Relaxed structures: InRhF6

In InRhF6, one Rh atom in 4 was replaced by Co, Ru or Ir. All runs used one cell of 32 atoms, in which the atoms and the lattice relaxed.

InRhF6 (R-3), relaxed in r2SCAN (VASP):
{"group": "R-3", "cell": {"a": 5.04, "c": 14.213}, "sites": [["F", "18f", 0.0035, 0.3206, 0.5817], ["In", "3a", 0, 0, 0], ["Rh", "3b", 0, 0, 0.5]]}

Co substituting for Rh in InRhF6 (R-3), 1 in 4, spin-polarized, relaxed in r2SCAN (VASP):
{"group": "R-3", "cell": {"a": 10.099, "c": 14.147}, "sites": [["Co", "3b", 0, 0, 0.5], ["F", "18f", 0.0001, 0.3432, 0.583], ["F", "18f", 0.0072, 0.175, 0.7521], ["F", "18f", 0.0081, 0.8353, 0.9143], ["F", "18f", 0.0116, 0.1614, 0.4203], ["In", "3a", 0, 0, 0], ["In", "9e", 0, 0.5, 0], ["Rh", "9d", 0, 0.5, 0.5]]}

Co substituting for Rh in InRhF6 (R-3), 1 in 4, spin-polarized, relaxed in PBEsol (Quantum ESPRESSO):
{"group": "R-3", "cell": {"a": 10.218, "c": 14.018}, "sites": [["Co", "3b", 0, 0, 0.5], ["F", "18f", 0.0042, 0.6574, 0.4173], ["F", "18f", 0.0072, 0.1789, 0.7521], ["F", "18f", 0.0122, 0.8391, 0.9146], ["F", "18f", 0.0156, 0.161, 0.4198], ["In", "3a", 0, 0, 0], ["In", "9e", 0, 0.5, 0], ["Rh", "9d", 0, 0.5, 0.5]]}

Ru substituting for Rh in InRhF6 (R-3), 1 in 4, spin-polarized, relaxed in r2SCAN (VASP):
{"group": "R-3", "cell": {"a": 10.108, "c": 14.222}, "sites": [["F", "18f", 0.0015, 0.1603, 0.4173], ["F", "18f", 0.0029, 0.6614, 0.4192], ["F", "18f", 0.0066, 0.1755, 0.7515], ["F", "18f", 0.0092, 0.836, 0.9152], ["In", "3a", 0, 0, 0], ["In", "9e", 0, 0.5, 0], ["Rh", "9d", 0, 0.5, 0.5], ["Ru", "3b", 0, 0, 0.5]]}

Ru substituting for Rh in InRhF6 (R-3), 1 in 4, spin-polarized, relaxed in PBEsol (Quantum ESPRESSO):
{"group": "R-3", "cell": {"a": 10.215, "c": 14.086}, "sites": [["F", "18f", 0.005, 0.1587, 0.4172], ["F", "18f", 0.0054, 0.6786, 0.7524], ["F", "18f", 0.0066, 0.1792, 0.7515], ["F", "18f", 0.013, 0.8395, 0.9153], ["In", "3a", 0, 0, 0], ["In", "9e", 0, 0.5, 0], ["Rh", "9d", 0, 0.5, 0.5], ["Ru", "3b", 0, 0, 0.5]]}

Ir substituting for Rh in InRhF6 (R-3), 1 in 4, relaxed in r2SCAN (VASP):
{"group": "R-3", "cell": {"a": 10.085, "c": 14.263}, "sites": [["F", "18f", 0.0012, 0.8397, 0.5836], ["F", "18f", 0.0028, 0.6618, 0.4194], ["F", "18f", 0.0062, 0.1751, 0.7518], ["F", "18f", 0.0092, 0.8358, 0.9154], ["In", "3a", 0, 0, 0], ["In", "9e", 0, 0.5, 0], ["Ir", "3b", 0, 0, 0.5], ["Rh", "9d", 0, 0.5, 0.5]]}

Ir substituting for Rh in InRhF6 (R-3), 1 in 4, relaxed in PBEsol (Quantum ESPRESSO):
{"group": "R-3", "cell": {"a": 10.182, "c": 14.122}, "sites": [["F", "18f", 0.0022, 0.1595, 0.4168], ["F", "18f", 0.0053, 0.6779, 0.7525], ["F", "18f", 0.0064, 0.1786, 0.7517], ["F", "18f", 0.0125, 0.8389, 0.9154], ["In", "3a", 0, 0, 0], ["In", "9e", 0, 0.5, 0], ["Ir", "3b", 0, 0, 0.5], ["Rh", "9d", 0, 0.5, 0.5]]}
